Relaxed structures: Im-3m Nb(110) on Cmc21 Si2N2O(110)

10 cells of Nb(110) on 3 of Si2N2O(110), with [3-31] along [1-12]; the film is strained by +2.0% and −3.0% in the plane and +0.8% along its normal. The learned potential PET-MAD placed the film on the substrate, for up to three pairs of terminations. DFT then relaxed up to 6 Å on each side of the interface, with the rest of the substrate held and the rest of the film rigid, and the same atoms of each slab alone.

The strained slab of Im-3m Nb(110) alone (Nb50), relaxed in r2SCAN+rVV10:
50
Lattice="4.8488 5.2174 0 -9.6977 5.2174 0 0 0 22.4" pbc="T T F"
Nb -3.108 2.129 6.605
Nb -0.198 2.129 6.605
Nb -7.957 4.738 6.605
Nb -5.047 4.738 6.605
Nb -2.138 4.738 6.605
Nb 0.771 4.738 6.605
Nb 3.681 4.738 6.605
Nb -6.987 7.346 6.605
Nb -4.077 7.346 6.605
Nb -1.168 7.346 6.605
Nb -4.078 3.433 8.858
Nb -1.168 3.433 8.858
Nb 1.741 3.433 8.858
Nb -8.927 6.041 8.858
Nb -6.017 6.041 8.858
Nb -3.108 6.041 8.858
Nb -0.199 6.041 8.858
Nb 2.711 6.041 8.858
Nb -5.048 8.65 8.858
Nb -2.138 8.65 8.858
Nb -3.108 2.128 11.198
Nb -0.198 2.128 11.198
Nb -7.957 4.737 11.198
Nb -5.047 4.737 11.198
Nb -2.138 4.737 11.198
Nb 0.771 4.737 11.198
Nb 3.681 4.737 11.198
Nb -6.987 7.346 11.198
Nb -4.077 7.346 11.198
Nb -1.168 7.346 11.198
Nb -4.077 3.435 13.553
Nb -1.167 3.435 13.553
Nb 1.742 3.435 13.553
Nb -8.925 6.043 13.553
Nb -6.016 6.043 13.553
Nb -3.107 6.044 13.553
Nb -0.198 6.043 13.553
Nb 2.712 6.044 13.553
Nb -5.046 8.652 13.553
Nb -2.137 8.652 13.553
Nb -3.107 2.129 15.794
Nb -0.198 2.129 15.794
Nb -7.956 4.738 15.794
Nb -5.047 4.738 15.794
Nb -2.137 4.738 15.794
Nb 0.772 4.738 15.794
Nb 3.681 4.738 15.794
Nb -6.986 7.347 15.794
Nb -4.077 7.347 15.794
Nb -1.168 7.347 15.794
